Relaxed structures from a DFT study of the reaction Si-O + NH3 → Si-NH2 + H-O of one molecule with one Si-O bond in organosilicate glass (SiCOH) with one methyl group to each Si (modelled as Si22C22O33H66)

They can include metastable forms, forms that only their symmetry keeps from distorting, and reference structures, such as a clean host or a free molecule. Many lattices were held, and may come from another functional. Learned potentials proposed many of the starting structures, and made any amorphous part.

A cell of the film with the gas or its products, at a minimum along the reaction's path (22 C, 69 H, 1 N, 33 O and 22 Si atoms), relaxed in r2SCAN+rVV10:
147
Lattice="11.9226 0.101 -0.072 0.0994 11.7058 -0.0318 -0.0716 -0.0326 11.9666" pbc="T T T"
H 9.191 7.282 -0.034
O 4.52 4.743 0.132
O 0.55 1.457 0.185
O 6.12 0.17 0.444
O 2.169 3.554 0.363
Si 4.547 0.575 0.509
O 4.428 2.182 0.591
Si 3.693 3.593 0.935
Si 10.022 10.556 0.89
O 7.017 4.594 1.041
H 4.331 7.841 1.195
H 2.766 8.671 1.178
O 8.42 10.596 1.19
O 10.591 0.243 1.412
Si 11.708 1.4 1.548
H 2.844 6.926 1.469
H 7.877 7.543 1.51
H 0.265 5.508 1.598
H 10.36 8.199 1.599
H 11.871 9.115 1.603
H 8.353 1.983 1.735
C 3.344 7.88 1.67
Si 7.226 11.572 1.681
O 10.951 2.815 1.817
C 10.8 9.172 1.83
O 4.008 11.633 1.822
O 9.303 4.771 2.309
Si 7.745 5.219 2.351
C 7.587 7.051 2.44
C 7.751 1.426 2.456
H 6.549 7.325 2.649
C 3.736 3.948 2.739
C 0.119 5.247 2.652
H 6.924 2.073 2.769
Si 10.701 4.103 2.772
O 6.297 10.776 2.787
H 10.689 9.339 2.908
H 1.457 11.595 2.854
C 0.941 0.896 2.994
H 1.782 1.594 3.019
H 1.07 4.869 3.038
H 3.391 4.965 2.952
H 4.774 3.889 3.088
H 11.791 6.265 3.123
H 8.201 7.461 3.25
Si 4.741 11.103 3.192
H 8.375 1.226 3.335
H 3.134 3.251 3.33
Si 3.49 8.24 3.475
O 7.04 4.514 3.649
O 3.965 9.791 3.699
H 0.419 0.958 3.955
H 1.09 8.543 3.973
O 4.667 7.29 4.111
H 5.022 1.612 4.228
O 10.627 3.564 4.312
C 1.929 8.019 4.443
C 4.561 0.673 4.548
H 1.667 6.96 4.533
H 3.521 0.885 4.821
H 11.287 7.623 5.186
Si 7.139 4.786 5.253
H 5.082 0.333 5.449
O 6.653 6.305 5.549
H 2.044 8.416 5.46
Si 5.287 7.175 5.612
H 9.562 7.414 5.577
H 6.288 9.405 5.605
O 8.697 4.73 5.687
Si 10.079 3.888 5.808
H 5.095 3.569 5.888
H 6.526 2.53 6.024
C 10.555 7.613 5.997
H 0.123 11.406 6.111
H 9.168 1.631 6.21
C 6.149 3.546 6.182
C 5.688 8.83 6.321
H 1.875 11.281 6.296
O 4.179 6.356 6.484
H 10.543 8.607 6.454
H 4.782 9.405 6.544
O 11.13 4.857 6.588
C 9.797 2.338 6.761
C 0.954 11.605 6.795
H 0.92 0.982 6.98
H 10.725 1.826 7.025
H 6.275 8.719 7.238
H 6.208 3.766 7.254
Si 10.943 6.332 7.264
H 3.593 1.211 7.599
H 9.28 2.591 7.695
H 2.181 4.414 7.949
H 3.808 3.72 8.053
Si 3.871 6.182 8.07
O 0.404 6.531 8.142
O 0.951 9.097 8.055
H 4.629 11.523 8.13
O 9.723 6.243 8.35
C 3.164 4.525 8.419
H 7.876 10.467 8.359
Si 0.748 10.673 8.373
C 4.083 0.769 8.471
O 2.863 7.367 8.533
H 8.402 0.36 8.824
H 4.9 1.434 8.772
Si 1.303 7.705 8.818
O 5.274 6.404 8.862
O 11.185 11.003 8.928
O 9.956 8.69 9.245
C 8.341 11.049 9.162
O 7.594 7.528 9.288
H 5.249 9.541 9.409
H 3.043 4.384 9.498
Si 9.185 7.272 9.486
O 1.875 11.111 9.462
H 11.332 3.279 9.628
H 5.674 3.696 9.595
Si 9.933 10.267 9.672
Si 2.898 0.519 9.86
H 7.398 3.994 9.852
Si 6.115 7.301 9.925
H 0.471 4.56 9.974
H 7.639 11.108 10.001
O 2.158 1.928 10.199
H 8.762 2.197 10.28
C 6.466 3.7 10.35
C 5.321 8.911 10.301
C -0.027 3.719 10.467
C 1.083 7.848 10.641
H 6.58 2.685 10.746
H 4.307 8.768 10.687
H 10.067 1.445 10.913
H 0.073 8.149 10.929
H 1.776 8.612 11.011
N 9.14 1.805 11.14
H 11.177 4.222 11.115
H 1.329 6.906 11.146
H 5.894 9.465 11.052
C 9.535 6.595 11.162
O 3.788 11.698 11.152
Si 1.189 2.627 11.303
H 9.087 5.605 11.296
O 6.265 6.423 11.29
H 10.611 6.504 11.335
O 10.194 10.324 11.271
Si 6.025 4.869 11.707
H 9.297 2.594 11.769

A cell of the film with the gas or its products, at a minimum along the reaction's path (22 C, 69 H, 1 N, 33 O and 22 Si atoms), relaxed in r2SCAN+rVV10:
147
Lattice="11.9226 0.101 -0.072 0.0994 11.7058 -0.0318 -0.0716 -0.0326 11.9666" pbc="T T T"
Si 4.51 0.715 0.241
H 6.7 1.038 0.511
Si 3.515 3.692 0.693
O 3.921 2.124 0.787
Si 10.267 10.621 0.779
O 7.001 4.451 0.916
H 4.132 7.648 1.148
H 2.986 8.993 1.079
O 10.647 0.429 1.187
H 0.462 9.317 1.267
Si 0.028 1.286 1.45
H 10.993 8.348 1.385
O 8.751 10.495 1.37
O 4.441 11.358 1.421
H 8.36 7.185 1.525
H 2.41 7.361 1.453
C 3.232 8.068 1.612
C 11.358 9.364 1.57
H 8.553 1.672 1.677
H 0.049 5.665 1.776
N 7.703 1.228 2.023
O 11.441 2.807 1.96
O 9.258 4.2 2.205
H 1.743 11.288 2.176
Si 7.79 4.905 2.251
C 3.409 4.356 2.405
H 3.075 5.396 2.427
C 7.899 6.736 2.408
H 6.898 7.167 2.52
C 1.25 0.528 2.594
H 7.235 1.902 2.628
Si 8.021 11.315 2.581
H 2.103 1.204 2.711
C 11.726 5.52 2.744
H 11.381 9.514 2.655
Si 10.739 3.967 2.834
H 4.394 4.318 2.884
O 6.551 10.685 2.864
Si 4.981 11.128 2.938
H 2.713 3.76 3.006
H 11.175 6.363 3.174
H 8.482 7.027 3.288
H 0.742 5.313 3.369
Si 3.514 8.425 3.409
O 6.979 4.249 3.52
H 0.816 0.348 3.583
H 5.142 1.821 3.582
O 4.117 9.937 3.593
C 4.719 0.919 4.038
O 4.64 7.381 3.986
H 9.98 11.694 4.041
H 1.227 9.031 4.114
C 9.019 11.174 4.136
H 3.67 1.13 4.27
O 10.635 3.429 4.374
H 1.564 7.318 4.427
H 9.215 10.126 4.388
C 1.992 8.325 4.455
H 5.232 0.745 4.99
H 8.48 11.62 4.981
Si 7.059 4.663 5.104
H 11.268 7.776 5.086
O 6.605 6.206 5.27
H 9.531 7.471 5.362
Si 5.322 7.178 5.451
H 2.215 8.559 5.503
H 6.493 9.324 5.455
O 8.615 4.636 5.55
H 5.004 3.476 5.758
Si 10.024 3.876 5.817
C 10.484 7.717 5.845
H 11.837 11.65 5.851
H 1.677 11.378 6.003
H 6.444 2.498 6.104
C 6.039 3.515 6.111
C 5.869 8.783 6.176
H 10.389 8.704 6.31
H 9.227 1.622 6.393
O 4.233 6.405 6.384
H 5.01 9.419 6.418
O 11.015 4.965 6.511
C 0.694 0.019 6.584
H 0.793 1.1 6.731
C 9.762 2.423 6.913
H 6.029 3.862 7.149
Si 10.846 6.458 7.143
H 6.456 8.62 7.087
H 3.638 1.305 7.346
H 10.694 2.002 7.297
H 9.154 2.728 7.773
H 2.154 4.52 7.766
O 0.827 9.216 7.825
Si 3.82 6.314 7.953
O 0.306 6.657 8.023
H 4.673 11.654 7.969
Si 0.669 10.799 8.142
H 8.108 11.379 8.136
H 3.754 3.859 8.15
O 9.611 6.431 8.213
C 4.091 0.898 8.256
C 3.069 4.689 8.344
O 2.788 7.53 8.265
H 4.876 1.589 8.583
Si 1.238 7.854 8.612
O 5.161 6.547 8.841
O 11.157 11.154 8.797
O 9.782 8.917 9.031
H 6.206 3.961 9.223
O 1.866 11.213 9.158
C 8.361 11.416 9.201
O 7.495 7.634 9.262
H 2.811 4.651 9.407
Si 9.103 7.468 9.359
H 8.39 0.761 9.514
Si 9.89 10.461 9.55
Si 2.841 0.655 9.59
H 11 3.048 9.59
H 0.02 4.448 9.604
H 5.21 9.62 9.609
H 7.509 11.032 9.773
O 2.05 2.055 9.853
H 7.828 4.011 9.93
Si 6.046 7.345 9.944
C 6.78 3.759 10.132
C 11.616 3.732 10.184
H 6.711 2.69 10.361
C 1.081 8.042 10.437
C 5.266 8.925 10.455
H 0.082 8.359 10.747
H 1.79 8.806 10.775
H 4.246 8.77 10.818
O 3.563 0.159 10.958
Si 1.111 2.733 10.999
H 10.982 4.154 10.972
C 9.596 6.869 11.031
H 1.325 7.105 10.953
H 10.672 6.678 11.087
O 10.184 10.395 11.147
O 6.267 6.36 11.227
H 9.071 5.946 11.294
H 5.835 9.416 11.253
Si 6.112 4.762 11.522
O 5.981 0.827 11.743
O 4.533 4.463 11.763
H 9.341 7.626 11.78
O 2.009 3.774 11.886
O 0.605 1.511 11.954

A cell of the film after the reaction (22 C, 69 H, 1 N, 33 O and 22 Si atoms), relaxed in r2SCAN+rVV10:
147
Lattice="11.9226 0.101 -0.072 0.0994 11.7058 -0.0318 -0.0716 -0.0326 11.9666" pbc="T T T"
O 0.67 1.539 -0.008
Si 4.515 0.722 0.251
H 6.704 1.046 0.54
Si 3.511 3.698 0.689
O 3.914 2.129 0.788
Si 10.254 10.605 0.783
O 6.966 4.453 0.932
H 4.196 7.749 1.145
H 2.98 9.03 1.079
O 10.654 0.404 1.196
H 0.45 9.296 1.26
H 2.488 7.363 1.417
H 10.983 8.321 1.35
O 8.744 10.486 1.391
O 4.441 11.369 1.435
Si 0.019 1.281 1.454
H 8.299 7.194 1.501
C 3.266 8.11 1.601
C 11.343 9.334 1.554
H 8.565 1.658 1.693
H 0.047 5.655 1.77
O 11.406 2.798 1.949
N 7.713 1.223 2.047
O 9.244 4.222 2.192
H 1.733 11.299 2.213
Si 7.772 4.916 2.254
C 3.433 4.377 2.396
H 3.101 5.417 2.415
C 7.87 6.748 2.401
H 6.87 7.173 2.541
C 1.245 0.548 2.609
H 11.357 9.466 2.642
Si 8.02 11.308 2.604
H 2.1 1.224 2.707
H 7.258 1.903 2.656
C 11.726 5.507 2.737
Si 10.721 3.967 2.824
H 4.426 4.34 2.859
O 6.545 10.688 2.883
H 2.748 3.788 3.016
Si 4.979 11.144 2.953
H 11.186 6.354 3.174
H 8.479 7.051 3.26
H 0.743 5.287 3.357
Si 3.511 8.45 3.406
O 6.982 4.254 3.534
H 0.814 0.393 3.604
H 5.158 1.839 3.581
O 4.105 9.963 3.615
C 4.726 0.944 4.043
O 4.634 7.405 3.988
H 1.216 9.046 4.089
H 9.979 11.672 4.069
C 9.015 11.159 4.16
H 3.679 1.165 4.27
O 10.606 3.427 4.362
H 1.544 7.326 4.376
C 1.974 8.332 4.428
H 9.204 10.109 4.411
H 5.236 0.772 4.998
H 8.477 11.606 5.003
Si 7.06 4.682 5.114
H 11.256 7.787 5.085
O 6.603 6.226 5.262
H 9.524 7.464 5.375
Si 5.318 7.195 5.45
H 2.184 8.548 5.482
H 6.485 9.342 5.458
O 8.616 4.661 5.563
H 5.005 3.501 5.775
Si 10.018 3.883 5.812
C 10.479 7.715 5.851
H 11.833 11.655 5.872
H 1.673 11.385 6.017
H 6.443 2.524 6.13
C 6.039 3.541 6.129
C 5.871 8.795 6.183
H 10.379 8.697 6.324
H 9.19 1.644 6.399
O 4.231 6.413 6.379
H 5.015 9.429 6.44
O 11.031 4.961 6.494
C 0.693 0.024 6.603
H 0.791 1.104 6.752
C 9.748 2.434 6.911
Si 10.864 6.45 7.136
H 6.469 8.624 7.084
H 6.028 3.897 7.163
H 10.678 1.995 7.279
H 3.629 1.309 7.353
H 9.16 2.751 7.78
H 2.153 4.528 7.752
O 0.839 9.218 7.835
Si 3.826 6.314 7.949
O 0.33 6.654 8.001
H 4.665 11.653 7.964
H 3.747 3.859 8.147
H 8.107 11.288 8.086
O 9.643 6.409 8.222
Si 0.672 10.799 8.158
C 4.088 0.897 8.258
C 3.065 4.692 8.335
O 2.804 7.536 8.274
H 4.878 1.585 8.58
Si 1.25 7.85 8.611
O 5.174 6.534 8.829
O 11.159 11.143 8.814
O 9.803 8.893 9.041
H 6.235 3.939 9.228
O 1.867 11.216 9.176
C 8.35 11.373 9.151
O 7.515 7.606 9.253
H 8.364 0.73 9.421
H 2.801 4.656 9.397
Si 9.122 7.444 9.363
Si 9.885 10.443 9.547
Si 2.848 0.656 9.601
H 11.016 3.034 9.57
H 0.018 4.445 9.61
H 5.239 9.609 9.571
H 7.498 11 9.73
O 2.062 2.057 9.871
Si 6.06 7.333 9.93
H 7.844 3.989 9.965
C 6.791 3.744 10.15
C 11.614 3.72 10.179
H 6.714 2.678 10.388
C 1.077 8.02 10.438
C 5.291 8.925 10.425
H 0.077 8.34 10.74
H 1.788 8.775 10.791
H 4.271 8.782 10.792
H 1.31 7.076 10.946
O 3.581 0.158 10.963
Si 1.108 2.73 11.008
H 10.964 4.127 10.961
C 9.601 6.842 11.038
H 10.676 6.654 11.104
O 10.144 10.396 11.149
O 6.264 6.355 11.221
H 5.866 9.421 11.216
H 9.077 5.917 11.295
Si 6.103 4.759 11.521
O 4.52 4.458 11.736
O 5.99 0.837 11.768
H 9.337 7.595 11.787
O 1.994 3.776 11.901

A cell of the film with the gas or its products, at a minimum along the reaction's path (22 C, 69 H, 1 N, 33 O and 22 Si atoms), relaxed in r2SCAN+rVV10:
147
Lattice="11.0894 -0.0019 -0.0105 -0.0254 12.0279 0.3979 -0.02 0.3939 12.4046" pbc="T T T"
H 0.987 1.708 0.092
Si 4.737 3.495 0.128
C 5.886 2.061 0.182
C 0.763 2.751 0.34
O 1.272 7.028 0.299
O 5.527 4.832 0.632
H 10.825 2.78 0.704
O 6.077 7.375 0.926
Si 6.282 9.007 1.012
O 3.474 3.25 1.124
H 6.24 1.894 1.203
O 3.625 6.546 1.279
H 3.909 9.532 1.403
Si 5.184 6.157 1.515
Si 1.929 3.406 1.597
Si 2.042 6.503 1.64
O 7.685 9.269 1.818
H 8.88 2.459 1.915
H 9.326 4.173 1.865
O 1.602 4.968 1.949
H 9.979 7.06 1.922
C 4.846 9.748 1.93
H 4.946 10.836 2.007
H 10.766 12.001 2.06
H 7.665 3.698 2.247
H 8.398 6.309 2.163
H 0.962 10.806 2.206
H 7.509 0.126 2.448
C 8.717 3.432 2.393
C 9.156 6.941 2.631
H 1.098 0.299 2.718
H 1.878 8.63 2.843
C 0.387 11.548 2.771
H 4.763 9.346 2.947
O 1.793 2.588 3.001
C 1.697 7.58 3.089
Si 8.462 8.585 3.07
C 5.471 5.823 3.305
H 6.16 0.687 3.462
H 9.538 6.416 3.51
H 0.672 7.499 3.457
O 9.675 9.542 3.524
H 4.866 4.96 3.61
H 6.513 5.602 3.554
C 7.014 12.063 3.832
H 5.166 6.678 3.918
H 2.372 7.324 3.915
H 6.667 11.029 3.93
Si 10.576 10.736 4.142
Si 9.145 3.352 4.183
O 7.37 8.458 4.282
O 10.759 3.323 4.391
Si 1.228 2.893 4.493
Si 8.214 0.454 4.791
H 2.122 5.17 4.78
O 8.478 2.053 4.878
O 8.545 4.631 4.982
O 9.63 11.777 4.951
H 3.903 12.068 5.037
O 0.53 10.09 5.219
H 4.434 1.61 5.28
H 3.293 3.947 5.293
C 2.231 4.216 5.305
O 1.337 1.511 5.357
C 4.031 0.629 5.558
H 10.381 7.263 5.581
H 0.007 5.675 5.879
Si 7.29 8.235 5.888
H 4.857 8.214 6.1
C 10.357 6.39 6.242
O 7.468 6.654 6.239
H 5.497 9.867 6.243
Si 8.692 5.586 6.289
Si 2.394 0.785 6.382
H 1.954 4.362 6.354
H 1.751 7.778 6.37
C 5.668 8.821 6.517
O 8.547 9.033 6.542
O 7.545 12.024 6.604
H 4.751 12.168 6.59
Si 0.909 10.047 6.799
H 0.038 2.176 6.899
H 9.827 3.159 7.077
C 1.915 8.539 7.138
H 10.674 6.715 7.236
H 2.98 8.783 7.158
O 1.768 11.369 7.189
N 10.667 2.814 7.535
O 8.52 4.671 7.623
H 5.62 8.741 7.609
O 2.492 1.689 7.726
H 0.2 3.607 7.721
O 10.647 10.074 7.694
H 3.16 5.975 7.879
H 4.521 4.851 8.007
Si 9.18 9.469 7.965
O 9.109 0.996 8.098
H 1.642 8.108 8.106
H 5.939 1.525 8.208
Si 7.819 12.07 8.214
C 3.901 5.558 8.569
C 6.298 0.589 8.651
O 8.208 10.548 8.673
H 4.549 6.377 8.898
O 9.258 8.186 8.932
H 5.478 11.871 8.946
Si 8.761 4.651 9.249
Si 9.959 1.747 9.309
Si 2.013 1.928 9.274
O 0.492 1.454 9.508
O 2.102 3.548 9.497
O 9.917 5.751 9.591
H 6.457 0.758 9.719
O 9.317 3.218 9.716
H 3.31 8.608 9.723
H 6.413 4.311 9.826
H 6.802 6.03 9.759
Si 3.074 4.748 10.003
C 7.176 5.051 10.08
Si 9.954 7.296 10.094
O 0.43 7.731 10.222
H 4.17 1.295 10.261
C 3.129 1 10.408
H 3.023 11.955 10.6
C 9.387 0.771 10.815
O 2.176 5.822 10.83
C 3.076 8.552 10.791
H 8.307 0.859 10.978
O 4.173 4.109 11.018
Si 1.719 7.355 11.135
H 2.784 9.554 11.123
H 7.16 9.637 11.103
H 9.604 11.733 11.125
H 7.273 5.072 11.169
H 5.474 10.173 11.205
H 3.983 8.264 11.33
H 2.866 1.165 11.458
H 8.005 7.371 11.601
H 9.881 1.148 11.718
C 9.089 7.483 11.695
C 6.43 10.147 11.737
H 0.771 3.727 11.817
H 6.776 11.181 11.851
H 6.744 2.629 11.954
H 5.375 1.537 12.249
H 9.293 8.452 12.161
H 9.442 6.705 12.377

A cell of the film with the gas or its products, at a minimum along the reaction's path (22 C, 69 H, 1 N, 33 O and 22 Si atoms), relaxed in r2SCAN+rVV10:
147
Lattice="11.0894 -0.0019 -0.0105 -0.0254 12.0279 0.3979 -0.02 0.3939 12.4046" pbc="T T T"
Si 4.704 3.542 0.134
C 5.824 2.079 0.169
H 1.06 1.728 0.321
O 1.261 7.034 0.303
O 5.541 4.884 0.55
C 0.795 2.761 0.567
O 6.112 7.409 0.942
H 10.873 2.752 0.974
Si 6.298 9.038 1.03
H 6.174 1.889 1.188
O 3.499 3.342 1.192
O 3.644 6.599 1.223
H 3.929 9.563 1.422
Si 5.195 6.182 1.477
Si 2.072 6.559 1.642
H 8.633 2.52 1.729
H 9.103 4.222 1.661
H 10.749 0.143 1.759
Si 1.984 3.462 1.793
H 10.046 7.216 1.813
O 7.707 9.321 1.82
O 1.643 5.049 2.031
C 4.864 9.771 1.955
H 8.519 6.386 2.144
H 4.964 10.858 2.051
C 8.527 3.488 2.234
H 7.472 3.774 2.184
H 0.926 10.97 2.218
C 9.276 7.05 2.571
H 1.079 0.428 2.794
H 1.964 8.743 2.766
C 0.365 11.689 2.825
H 7.467 12.048 2.883
H 4.777 9.353 2.965
C 1.769 7.704 3.051
Si 8.509 8.644 3.063
O 1.97 2.708 3.209
C 5.458 5.803 3.261
H 9.737 6.531 3.414
H 0.747 7.651 3.434
H 6.138 0.607 3.474
H 4.871 4.919 3.54
H 6.505 5.608 3.516
O 9.657 9.66 3.555
H 5.123 6.637 3.886
H 2.447 7.464 3.878
C 7.007 12.003 3.877
O 10.736 3.17 3.953
Si 9.134 3.368 3.969
H 6.687 10.969 4.038
Si 10.58 10.834 4.184
O 7.418 8.417 4.262
O 8.416 2.13 4.741
Si 1.118 2.89 4.667
H 2.086 5.152 4.657
Si 8.205 0.525 4.786
O 8.694 4.695 4.809
O 9.636 11.853 5.033
O 0.537 10.153 5.234
H 4.015 11.867 5.155
O 1.478 1.379 5.251
C 2.139 4.304 5.349
H 4.569 1.405 5.378
H 3.188 3.982 5.358
H 10.353 7.423 5.512
C 4.117 0.448 5.665
H 0.111 5.895 5.761
Si 7.275 8.18 5.861
H 4.834 8.009 6.005
Si 8.799 5.598 6.148
C 10.395 6.524 6.138
H 5.369 9.697 6.138
O 7.525 6.606 6.215
H 1.762 7.801 6.312
Si 2.439 0.716 6.37
H 1.892 4.654 6.353
C 5.598 8.667 6.43
N 11.059 2.926 6.521
H 10.633 2.004 6.642
O 8.44 9.063 6.576
O 7.571 12.2 6.648
H 10.308 3.592 6.705
Si 0.893 10.05 6.817
H 4.778 11.98 6.753
H 10.671 6.835 7.148
C 1.886 8.524 7.123
H 2.948 8.773 7.197
H 0.638 3.041 7.292
O 1.754 11.346 7.276
O 8.741 4.59 7.436
H 5.526 8.6 7.521
O 2.535 1.688 7.686
O 10.607 10.059 7.679
H 3.117 5.988 7.89
H 4.45 4.833 8.007
Si 9.126 9.505 7.97
H 1.58 8.043 8.056
O 9.162 1.068 8.192
Si 7.841 12.171 8.243
H 5.971 1.634 8.262
C 3.844 5.545 8.577
C 6.353 0.717 8.725
O 8.213 10.643 8.675
H 4.505 6.346 8.924
O 9.172 8.25 8.973
Si 8.881 4.596 9.07
H 5.535 11.992 9.073
Si 2 1.904 9.21
O 0.442 1.455 9.285
Si 9.941 1.653 9.502
O 2.061 3.506 9.495
H 6.757 5.731 9.498
O 9.896 5.794 9.475
O 9.593 3.233 9.566
H 6.551 3.981 9.563
H 3.213 8.591 9.667
H 6.546 0.921 9.782
C 7.224 4.8 9.836
Si 3 4.737 10.002
Si 9.881 7.3 10.079
H 4.061 1.204 10.327
O 0.341 7.764 10.264
C 3.007 0.92 10.393
H 2.902 11.883 10.545
C 3.03 8.509 10.742
O 2.059 5.804 10.788
H 7.285 4.838 10.928
O 4.096 4.124 11.033
C 9.43 0.806 11.055
Si 1.654 7.346 11.128
H 2.792 9.51 11.12
H 7.217 9.724 11.145
H 3.952 8.177 11.229
H 5.482 10.081 11.188
H 8.376 0.983 11.294
H 2.679 1.06 11.427
H 9.557 11.751 11.385
H 7.887 7.186 11.514
C 8.959 7.356 11.656
C 6.42 10.171 11.747
H 6.643 11.239 11.844
H 10.026 1.181 11.894
H 6.683 2.632 11.94
H 0.757 3.739 12.045
H 5.283 1.575 12.226
H 9.08 8.316 12.167
H 9.332 6.576 12.327

A cell of the film with the gas or its products, at a minimum along the reaction's path (22 C, 69 H, 1 N, 33 O and 22 Si atoms), relaxed in r2SCAN+rVV10:
147
Lattice="11.0894 -0.0019 -0.0105 -0.0254 12.0279 0.3979 -0.02 0.3939 12.4046" pbc="T T T"
H 5.29 1.191 0.241
H 1.196 1.825 0.157
C 5.879 2.108 0.318
Si 4.81 3.606 0.324
O 1.361 7.127 0.292
C 0.952 2.875 0.354
H 10.976 2.925 0.585
O 5.691 4.87 0.861
O 6.221 7.418 1.079
Si 6.451 9.044 1.12
O 3.73 6.608 1.224
H 6.439 2.066 1.256
H 4.065 9.567 1.302
O 3.568 3.369 1.359
Si 5.264 6.237 1.639
Si 2.152 6.63 1.627
Si 1.99 3.545 1.717
H 8.996 2.47 1.918
H 9.506 4.168 1.929
H 10.092 7.123 1.901
C 4.952 9.821 1.895
H 5.03 10.911 1.935
O 1.67 5.122 2.002
O 7.802 9.308 2.011
H 7.798 3.76 2.122
H 10.287 12.022 2.113
H 8.543 6.319 2.178
H 0.734 11.166 2.247
H 7.521 0.187 2.34
C 8.816 3.448 2.379
C 9.309 6.945 2.643
H 0.548 0.682 2.692
H 2.075 8.798 2.778
C 0.02 11.781 2.807
H 4.786 9.459 2.917
C 1.852 7.761 3.048
O 1.693 2.76 3.114
H 6.073 0.687 3.242
Si 8.586 8.535 3.21
H 0.819 7.728 3.406
C 5.377 5.979 3.456
H 9.748 6.386 3.471
H 4.691 5.174 3.748
O 9.779 9.484 3.743
H 6.636 11.053 3.745
C 6.951 12.099 3.681
H 6.382 5.697 3.785
H 2.506 7.497 3.888
H 5.091 6.883 4
Si 9.058 3.371 4.204
Si 10.468 10.859 4.253
O 7.51 8.287 4.41
Si 1.135 3.019 4.626
O 10.643 3.362 4.571
Si 7.997 0.485 4.754
H 4.217 1.44 4.81
O 8.323 2.075 4.838
H 3.406 11.954 4.751
O 8.427 4.686 4.922
H 2.082 5.286 4.884
O 9.4 11.735 5.109
C 3.807 0.503 5.207
O 0.586 10.443 5.269
C 2.116 4.349 5.449
O 1.262 1.634 5.467
H 3.165 4.039 5.522
H 10.237 7.423 5.53
H 0.018 5.886 5.582
H 4.86 7.853 5.942
Si 7.279 8.13 6.01
C 10.353 6.485 6.084
H 5.29 9.574 6.051
H 4.607 11.982 6.062
Si 2.406 0.868 6.345
Si 8.768 5.55 6.259
H 1.594 7.962 6.39
C 5.542 8.571 6.408
H 1.769 4.539 6.47
O 7.532 6.591 6.48
O 7.145 12.057 6.466
O 8.372 9.081 6.743
Si 0.87 10.259 6.861
H 10.243 2.183 6.996
H 10.74 6.73 7.078
C 1.841 8.72 7.139
H 2.912 8.933 7.066
H 10.186 0.581 7.398
O 1.712 11.553 7.376
O 8.841 4.52 7.516
H 5.368 8.524 7.487
O 2.869 1.82 7.58
N 10.003 1.526 7.734
O 10.549 10.26 7.667
Si 9.075 9.716 8.05
H 8.228 1.711 8.093
H 1.636 8.298 8.127
H 5.032 10.523 8.094
Si 7.027 11.992 8.096
H 3.788 6.507 8.152
O 7.309 1.429 8.348
H 5.131 5.377 8.36
H 4.627 12.211 8.43
O 8.179 10.935 8.605
C 5.36 11.424 8.612
C 4.424 6.016 8.898
Si 2.548 2.225 9.129
Si 9.125 4.645 9.121
O 2.644 3.848 9.236
O 9.195 8.6 9.205
Si 10.536 1.895 9.332
O 9.899 6.055 9.345
H 4.994 6.795 9.417
O 1.052 1.763 9.525
O 10.129 3.455 9.568
H 3.32 8.833 9.719
H 5.364 11.218 9.684
H 6.994 3.67 9.791
H 6.934 5.437 9.909
H 4.733 1.612 10.148
C 7.563 4.56 10.084
Si 3.367 5.049 10.055
Si 9.932 7.48 10.115
C 3.677 1.378 10.308
O 0.407 7.911 10.278
C 9.752 0.784 10.574
H 8.662 0.87 10.556
H 3.519 12.323 10.626
O 2.228 6.019 10.704
C 3.053 8.777 10.778
H 9.982 11.764 10.779
Si 1.744 7.521 11.11
H 2.713 9.771 11.088
H 5.919 9.759 11.148
H 7.767 4.508 11.159
H 3.401 1.674 11.325
O 4.219 4.367 11.258
H 3.955 8.531 11.349
H 7.667 9.786 11.39
H 10.114 1.038 11.576
H 8.028 7.149 11.644
C 9.102 7.338 11.74
H 1.086 3.831 11.831
C 6.712 10.096 11.823
H 6.696 11.193 11.831
H 6.579 2.514 11.9
H 9.538 6.507 12.303
H 9.23 8.245 12.338
